Relaxed structures from a DFT study of InMe3 adsorbed on bare W(110)

They can include metastable forms and reference structures, such as a clean host or a free molecule. Learned potentials proposed many of the starting structures, and made any amorphous part.

A slab (C3H9InW64), relaxed in r2SCAN+rVV10 with the first 32 atoms held:
77
Lattice="10.9511 0 0 -3.6504 10.3248 0 0 0 28" pbc="T T F"
W 0.913 1.291 5
W 3.65 1.291 5
W 6.388 1.291 5
W 9.126 1.291 5
W 0 3.872 5
W 2.738 3.872 5
W 5.476 3.872 5
W 8.213 3.872 5
W -0.913 6.453 5
W 1.825 6.453 5
W 4.563 6.453 5
W 7.301 6.453 5
W -1.825 9.034 5
W 0.913 9.034 5
W 3.65 9.034 5
W 6.388 9.034 5
W 0 0 7.235
W 2.738 0 7.235
W 5.476 0 7.235
W 8.213 0 7.235
W -0.913 2.581 7.235
W 1.825 2.581 7.235
W 4.563 2.581 7.235
W 7.301 2.581 7.235
W -1.825 5.162 7.235
W 0.913 5.162 7.235
W 3.65 5.162 7.235
W 6.388 5.162 7.235
W -2.738 7.744 7.235
W 0 7.744 7.235
W 2.738 7.744 7.235
W 5.476 7.744 7.235
W 0.908 1.3 9.481
W 3.647 1.29 9.473
W 6.384 1.282 9.457
W 9.126 1.286 9.482
W 0.004 3.869 9.489
W 2.731 3.876 9.486
W 5.47 3.866 9.472
W 8.213 3.867 9.476
W 4.566 6.442 9.477
W -0.9 6.455 9.465
W 1.828 6.461 9.476
W 7.291 6.462 9.471
W -1.825 9.045 9.477
W 0.913 9.035 9.472
W 3.659 9.027 9.485
W 6.387 9.038 9.485
W 5.48 0.002 11.617
W 7.305 2.546 11.641
W 4.559 2.597 11.633
W -1.825 5.221 11.622
W 3.672 5.176 11.633
W -2.708 7.721 11.632
W -0.004 7.714 11.637
W 2.715 7.74 11.636
W -0.931 10.312 11.638
W 8.198 0.019 11.66
W 1.847 2.557 11.656
W 10.017 2.622 11.72
W 0.9 5.146 11.69
W 6.388 5.19 11.682
W 5.49 7.744 11.684
W 7.303 10.297 11.671
C 0.7 3.416 13.383
C 5.776 9.472 13.359
H -0.257 3 13.801
H 0.735 4.459 13.794
H 5.721 8.427 13.77
H 6.752 9.859 13.761
H 1.509 2.862 13.91
In 7.884 3.983 13.929
H 4.994 10.036 13.915
C 8.343 4.142 16.027
H -1.617 4.582 16.143
H 8.325 3.155 16.488
H 7.608 4.783 16.511

A slab (C3H9InW64), relaxed in r2SCAN+rVV10 with the first 32 atoms held:
77
Lattice="10.9511 0 0 -3.6504 10.3248 0 0 0 28" pbc="T T F"
W 0.913 1.291 5
W 3.65 1.291 5
W 6.388 1.291 5
W 9.126 1.291 5
W 0 3.872 5
W 2.738 3.872 5
W 5.476 3.872 5
W 8.213 3.872 5
W -0.913 6.453 5
W 1.825 6.453 5
W 4.563 6.453 5
W 7.301 6.453 5
W -1.825 9.034 5
W 0.913 9.034 5
W 3.65 9.034 5
W 6.388 9.034 5
W 0 0 7.235
W 2.738 0 7.235
W 5.476 0 7.235
W 8.213 0 7.235
W -0.913 2.581 7.235
W 1.825 2.581 7.235
W 4.563 2.581 7.235
W 7.301 2.581 7.235
W -1.825 5.162 7.235
W 0.913 5.162 7.235
W 3.65 5.162 7.235
W 6.388 5.162 7.235
W -2.738 7.744 7.235
W 0 7.744 7.235
W 2.738 7.744 7.235
W 5.476 7.744 7.235
W 0.912 1.296 9.479
W 3.652 1.293 9.475
W 6.389 1.287 9.477
W 9.126 1.291 9.478
W -0.011 3.872 9.473
W 2.729 3.874 9.482
W 5.472 3.866 9.464
W 8.21 3.872 9.48
W -0.913 6.451 9.482
W 1.826 6.453 9.481
W 4.558 6.455 9.485
W 7.298 6.451 9.486
W -1.825 9.041 9.465
W 0.92 9.036 9.479
W 3.652 9.041 9.472
W 6.389 9.035 9.482
W 2.727 -0.001 11.63
W 10.932 0.008 11.638
W -0.908 2.6 11.641
W 1.833 2.575 11.634
W 4.562 2.587 11.626
W 7.307 2.581 11.63
W -0.042 7.771 11.628
W 1.818 10.305 11.642
W 4.553 10.311 11.639
W 3.668 5.147 11.653
W -1.802 5.172 11.66
W 0.904 5.187 11.679
W 6.369 5.152 11.67
W 2.722 7.736 11.677
W 5.477 7.75 11.652
W -2.734 7.763 11.675
C 2.447 6.017 13.357
H 1.479 5.618 13.769
H 2.496 7.06 13.771
H 3.239 5.458 13.906
In 7.311 6.443 14.035
H -2.112 8.691 14.737
H 5.782 4.2 14.753
C 6.291 4.984 15.309
C -2.653 7.933 15.298
H 5.575 5.538 15.919
H -1.966 7.387 15.946
H 7.516 8.404 15.896
H 7.056 4.543 15.95

A slab (C3H9InW64), relaxed in r2SCAN+rVV10 with the first 32 atoms held:
77
Lattice="10.9511 0 0 -3.6504 10.3248 0 0 0 28" pbc="T T F"
W 0.913 1.291 5
W 3.65 1.291 5
W 6.388 1.291 5
W 9.126 1.291 5
W 0 3.872 5
W 2.738 3.872 5
W 5.476 3.872 5
W 8.213 3.872 5
W -0.913 6.453 5
W 1.825 6.453 5
W 4.563 6.453 5
W 7.301 6.453 5
W -1.825 9.034 5
W 0.913 9.034 5
W 3.65 9.034 5
W 6.388 9.034 5
W 0 0 7.235
W 2.738 0 7.235
W 5.476 0 7.235
W 8.213 0 7.235
W -0.913 2.581 7.235
W 1.825 2.581 7.235
W 4.563 2.581 7.235
W 7.301 2.581 7.235
W -1.825 5.162 7.235
W 0.913 5.162 7.235
W 3.65 5.162 7.235
W 6.388 5.162 7.235
W -2.738 7.744 7.235
W 0 7.744 7.235
W 2.738 7.744 7.235
W 5.476 7.744 7.235
W 0.912 1.296 9.479
W 3.652 1.293 9.475
W 6.389 1.287 9.477
W 9.126 1.291 9.478
W -0.011 3.872 9.472
W 2.729 3.874 9.482
W 5.472 3.866 9.464
W 8.21 3.872 9.48
W -0.913 6.451 9.482
W 1.826 6.453 9.481
W 4.558 6.455 9.485
W 7.298 6.451 9.486
W -1.825 9.042 9.465
W 0.92 9.036 9.479
W 3.652 9.041 9.472
W 6.389 9.035 9.482
W 2.727 -0.001 11.631
W 10.932 0.008 11.639
W -0.908 2.599 11.641
W 1.833 2.575 11.634
W 4.562 2.587 11.626
W 7.307 2.581 11.629
W -0.042 7.771 11.629
W 1.818 10.305 11.642
W 4.553 10.311 11.639
W 3.668 5.147 11.653
W -1.801 5.172 11.659
W 0.904 5.187 11.679
W 6.369 5.152 11.671
W 2.722 7.736 11.677
W 5.477 7.75 11.652
W -2.734 7.763 11.674
C 2.446 6.017 13.357
H 1.479 5.618 13.768
H 2.496 7.061 13.77
H 3.237 5.458 13.906
In 7.311 6.443 14.034
H 5.784 4.186 14.728
H -2.076 8.65 14.769
C 6.295 4.963 15.291
C -2.682 7.934 15.317
H 7.47 8.454 15.847
H 7.065 4.515 15.921
H 5.583 5.509 15.912
H -2.062 7.384 16.026

A slab (C3H9InW64), relaxed in r2SCAN+rVV10 with the first 32 atoms held:
77
Lattice="10.9511 0 0 -3.6504 10.3248 0 0 0 28" pbc="T T F"
W 0.913 1.291 5
W 3.65 1.291 5
W 6.388 1.291 5
W 9.126 1.291 5
W 0 3.872 5
W 2.738 3.872 5
W 5.476 3.872 5
W 8.213 3.872 5
W -0.913 6.453 5
W 1.825 6.453 5
W 4.563 6.453 5
W 7.301 6.453 5
W -1.825 9.034 5
W 0.913 9.034 5
W 3.65 9.034 5
W 6.388 9.034 5
W 0 0 7.235
W 2.738 0 7.235
W 5.476 0 7.235
W 8.213 0 7.235
W -0.913 2.581 7.235
W 1.825 2.581 7.235
W 4.563 2.581 7.235
W 7.301 2.581 7.235
W -1.825 5.162 7.235
W 0.913 5.162 7.235
W 3.65 5.162 7.235
W 6.388 5.162 7.235
W -2.738 7.744 7.235
W 0 7.744 7.235
W 2.738 7.744 7.235
W 5.476 7.744 7.235
W 0.908 1.293 9.48
W 3.641 1.283 9.453
W 6.386 1.284 9.477
W 9.118 1.293 9.477
W -0.005 3.868 9.465
W 2.732 3.876 9.488
W 5.481 3.869 9.472
W 8.211 3.874 9.482
W 1.837 6.449 9.484
W -0.907 6.455 9.483
W 4.564 6.45 9.492
W 7.298 6.456 9.477
W -1.821 9.034 9.465
W 0.921 9.03 9.483
W 3.651 9.041 9.466
W 6.391 9.036 9.482
W 2.734 0.004 11.625
W 10.941 0.02 11.633
W 4.523 2.546 11.627
W -0.91 2.593 11.645
W 1.83 2.578 11.647
W -1.753 5.14 11.633
W -0.066 7.769 11.634
W 1.831 10.303 11.645
W 4.559 10.322 11.635
W 7.317 2.599 11.676
W 3.676 5.135 11.697
W 0.931 5.174 11.678
W 6.426 5.209 11.699
W 2.74 7.727 11.678
W 8.206 7.733 11.664
W 5.465 7.772 11.661
C 2.385 6.053 13.361
C 6.726 6.975 13.363
H 6.729 5.897 13.722
H 7.709 7.373 13.745
H 1.408 5.65 13.755
H 2.419 7.102 13.764
In 5.554 3.491 13.947
H 3.161 5.499 13.936
H 5.961 7.477 13.987
C 5.683 4.02 16.033
H 5.393 5.062 16.166
H 6.709 3.886 16.375
H 5.02 3.385 16.619

A slab (C3H9InW64), relaxed in r2SCAN+rVV10 with the first 32 atoms held:
77
Lattice="10.9511 0 0 -3.6504 10.3248 0 0 0 28" pbc="T T F"
W 0.913 1.291 5
W 3.65 1.291 5
W 6.388 1.291 5
W 9.126 1.291 5
W 0 3.872 5
W 2.738 3.872 5
W 5.476 3.872 5
W 8.213 3.872 5
W -0.913 6.453 5
W 1.825 6.453 5
W 4.563 6.453 5
W 7.301 6.453 5
W -1.825 9.034 5
W 0.913 9.034 5
W 3.65 9.034 5
W 6.388 9.034 5
W 0 0 7.235
W 2.738 0 7.235
W 5.476 0 7.235
W 8.213 0 7.235
W -0.913 2.581 7.235
W 1.825 2.581 7.235
W 4.563 2.581 7.235
W 7.301 2.581 7.235
W -1.825 5.162 7.235
W 0.913 5.162 7.235
W 3.65 5.162 7.235
W 6.388 5.162 7.235
W -2.738 7.744 7.235
W 0 7.744 7.235
W 2.738 7.744 7.235
W 5.476 7.744 7.235
W 0.912 1.296 9.479
W 3.652 1.293 9.475
W 6.389 1.287 9.477
W 9.126 1.291 9.478
W -0.011 3.872 9.473
W 2.729 3.874 9.482
W 5.472 3.866 9.464
W 8.21 3.872 9.48
W -0.913 6.451 9.482
W 1.826 6.453 9.481
W 4.558 6.455 9.485
W 7.298 6.451 9.486
W -1.825 9.041 9.465
W 0.92 9.036 9.479
W 3.652 9.041 9.472
W 6.389 9.035 9.482
W 2.727 -0.001 11.63
W 10.932 0.008 11.638
W -0.908 2.599 11.641
W 1.833 2.575 11.634
W 4.562 2.587 11.626
W 7.307 2.581 11.63
W -0.042 7.771 11.629
W 1.818 10.305 11.642
W 4.553 10.311 11.639
W 3.668 5.147 11.653
W -1.801 5.172 11.66
W 0.904 5.187 11.679
W 6.369 5.152 11.67
W 2.722 7.736 11.677
W 5.477 7.75 11.653
W -2.734 7.762 11.674
C 2.447 6.017 13.357
H 1.479 5.617 13.768
H 2.496 7.06 13.771
H 3.238 5.457 13.906
In 7.31 6.444 14.035
H 5.795 4.186 14.744
H -2.1 8.675 14.752
C 6.293 4.974 15.303
C -2.67 7.935 15.307
H 7.058 4.542 15.949
H 5.569 5.522 15.908
H 7.49 8.428 15.875
H -2.013 7.388 15.984

A slab (C3H9InW64), relaxed in r2SCAN+rVV10 with the first 32 atoms held:
77
Lattice="10.9511 0 0 -3.6504 10.3248 0 0 0 28" pbc="T T F"
W 0.913 1.291 5
W 3.65 1.291 5
W 6.388 1.291 5
W 9.126 1.291 5
W 0 3.872 5
W 2.738 3.872 5
W 5.476 3.872 5
W 8.213 3.872 5
W -0.913 6.453 5
W 1.825 6.453 5
W 4.563 6.453 5
W 7.301 6.453 5
W -1.825 9.034 5
W 0.913 9.034 5
W 3.65 9.034 5
W 6.388 9.034 5
W 0 0 7.235
W 2.738 0 7.235
W 5.476 0 7.235
W 8.213 0 7.235
W -0.913 2.581 7.235
W 1.825 2.581 7.235
W 4.563 2.581 7.235
W 7.301 2.581 7.235
W -1.825 5.162 7.235
W 0.913 5.162 7.235
W 3.65 5.162 7.235
W 6.388 5.162 7.235
W -2.738 7.744 7.235
W 0 7.744 7.235
W 2.738 7.744 7.235
W 5.476 7.744 7.235
W 0.912 1.296 9.479
W 3.652 1.293 9.475
W 6.389 1.287 9.477
W 9.126 1.291 9.479
W -0.011 3.872 9.473
W 2.729 3.874 9.482
W 5.472 3.866 9.464
W 8.21 3.872 9.481
W -0.913 6.451 9.482
W 1.826 6.453 9.481
W 4.558 6.455 9.485
W 7.298 6.451 9.486
W -1.825 9.041 9.465
W 0.92 9.036 9.479
W 3.652 9.041 9.472
W 6.389 9.035 9.482
W 2.727 -0.001 11.63
W 10.932 0.008 11.639
W -0.908 2.599 11.641
W 1.833 2.575 11.634
W 4.562 2.587 11.626
W 7.307 2.581 11.63
W -0.042 7.771 11.628
W 1.818 10.305 11.642
W 4.553 10.312 11.639
W 3.668 5.147 11.653
W -1.802 5.172 11.66
W 0.904 5.187 11.679
W 6.369 5.152 11.67
W 2.722 7.737 11.677
W 5.477 7.75 11.652
W -2.734 7.763 11.675
C 2.447 6.017 13.357
H 1.48 5.617 13.769
H 2.496 7.061 13.77
H 3.239 5.458 13.905
In 7.311 6.444 14.035
H -2.041 8.641 14.743
H 5.768 4.212 14.759
C 6.277 4.997 15.313
C -2.653 7.934 15.297
H 7.51 8.467 15.83
H 5.561 5.559 15.914
H 7.036 4.557 15.961
H -2.034 7.379 16.004

A slab (C3H9InW64), relaxed in rev-vdW-DF2 with the first 32 atoms held:
77
Lattice="10.9873 0 0 -3.6624 10.3589 0 0 0 28.0924" pbc="T T F"
W 0.916 1.295 5.016
W 3.662 1.295 5.016
W 6.409 1.295 5.016
W 9.156 1.295 5.016
W 0 3.885 5.016
W 2.747 3.885 5.016
W 5.494 3.885 5.016
W 8.24 3.885 5.016
W -0.916 6.474 5.016
W 1.831 6.474 5.016
W 4.578 6.474 5.016
W 7.325 6.474 5.016
W -1.831 9.064 5.016
W 0.916 9.064 5.016
W 3.662 9.064 5.016
W 6.409 9.064 5.016
W 0 0 7.259
W 2.747 0 7.259
W 5.494 0 7.259
W 8.24 0 7.259
W -0.916 2.59 7.259
W 1.831 2.59 7.259
W 4.578 2.59 7.259
W 7.325 2.59 7.259
W -1.831 5.179 7.259
W 0.916 5.179 7.259
W 3.662 5.179 7.259
W 6.409 5.179 7.259
W -2.747 7.77 7.259
W 0 7.77 7.259
W 2.747 7.77 7.259
W 5.494 7.77 7.259
W 0.906 1.299 9.508
W 3.663 1.283 9.492
W 6.419 1.294 9.5
W 9.141 1.298 9.505
W 0.001 3.883 9.51
W 2.735 3.886 9.506
W 5.491 3.88 9.503
W 8.245 3.881 9.511
W -0.906 6.466 9.5
W 1.833 6.476 9.504
W 4.579 6.476 9.503
W 7.328 6.486 9.486
W -1.823 9.064 9.506
W 0.917 9.062 9.509
W 3.662 9.069 9.514
W 6.408 9.072 9.505
W 2.714 0.018 11.68
W 8.228 0.006 11.676
W -0.925 2.619 11.707
W 1.861 2.571 11.69
W 4.549 2.56 11.658
W 7.335 2.6 11.714
W 0.904 5.188 11.71
W 3.683 5.174 11.711
W 6.437 5.218 11.673
W 9.122 5.218 11.667
W 2.786 7.719 11.662
W 0.017 7.758 11.708
W 5.485 7.774 11.686
W 8.224 7.773 11.658
W -3.657 10.344 11.666
W 1.835 10.328 11.707
C 0.628 3.455 13.39
C 0.276 9.491 13.392
H -0.342 3.05 13.809
H 0.684 4.502 13.813
H 0.215 8.439 13.805
H 1.249 9.886 13.811
H 1.433 2.885 13.929
H -0.523 10.059 13.937
In 5.487 3.917 13.969
C 5.437 3.841 16.138
H 5.221 2.814 16.457
H 6.413 4.153 16.529
H 4.656 4.518 16.504

A slab (C3H9InW64), relaxed in vdW-DF2 with the first 32 atoms held:
77
Lattice="11.2424 0 0 -3.7475 10.5994 0 0 0 28.7448" pbc="T T F"
W 0.937 1.325 5.133
W 3.747 1.325 5.133
W 6.558 1.325 5.133
W 9.369 1.325 5.133
W 0 3.975 5.133
W 2.811 3.975 5.133
W 5.622 3.975 5.133
W 8.431 3.975 5.133
W -0.937 6.625 5.133
W 1.873 6.625 5.133
W 4.684 6.625 5.133
W 7.495 6.625 5.133
W -1.874 9.274 5.133
W 0.937 9.274 5.133
W 3.747 9.274 5.133
W 6.558 9.274 5.133
W 0 0 7.428
W 2.811 0 7.428
W 5.622 0 7.428
W 8.431 0 7.428
W -0.937 2.65 7.428
W 1.873 2.65 7.428
W 4.684 2.65 7.428
W 7.495 2.65 7.428
W -1.874 5.299 7.428
W 0.937 5.299 7.428
W 3.747 5.299 7.428
W 6.558 5.299 7.428
W -2.811 7.95 7.428
W 0 7.95 7.428
W 2.811 7.95 7.428
W 5.622 7.95 7.428
W 0.933 1.327 9.733
W 3.744 1.318 9.723
W 6.567 1.32 9.727
W 9.354 1.33 9.733
W 0.002 3.973 9.738
W 2.798 3.975 9.73
W 5.617 3.968 9.727
W 8.431 3.975 9.735
W -0.924 6.617 9.727
W 1.874 6.626 9.73
W 4.69 6.624 9.73
W 7.5 6.639 9.703
W -1.864 9.279 9.731
W 0.935 9.274 9.739
W 3.747 9.279 9.734
W 6.556 9.282 9.726
W 4.651 2.63 11.918
W 9.331 5.33 11.934
W 2.849 7.91 11.935
W 8.41 7.942 11.922
W 7.502 10.575 11.933
W 2.779 0.016 11.969
W 8.415 0.004 11.952
W 1.9 2.627 11.968
W 7.515 2.658 11.982
W 10.29 2.669 11.974
W 0.922 5.319 11.983
W 3.762 5.302 11.974
W 6.577 5.324 11.986
W 0.022 7.927 11.978
W 5.61 7.955 11.956
W 1.884 10.578 11.973
C 0.718 3.492 13.812
C 0.196 9.75 13.823
H -0.256 3.104 14.182
H 0.759 4.539 14.183
H 0.159 8.695 14.175
H 1.175 10.128 14.187
H 1.49 2.947 14.383
In 5.738 4.133 14.362
H -0.568 10.281 14.414
C 5.246 3.486 16.442
H 5.314 2.4 16.485
H 4.232 3.81 16.675
H 5.952 3.935 17.139
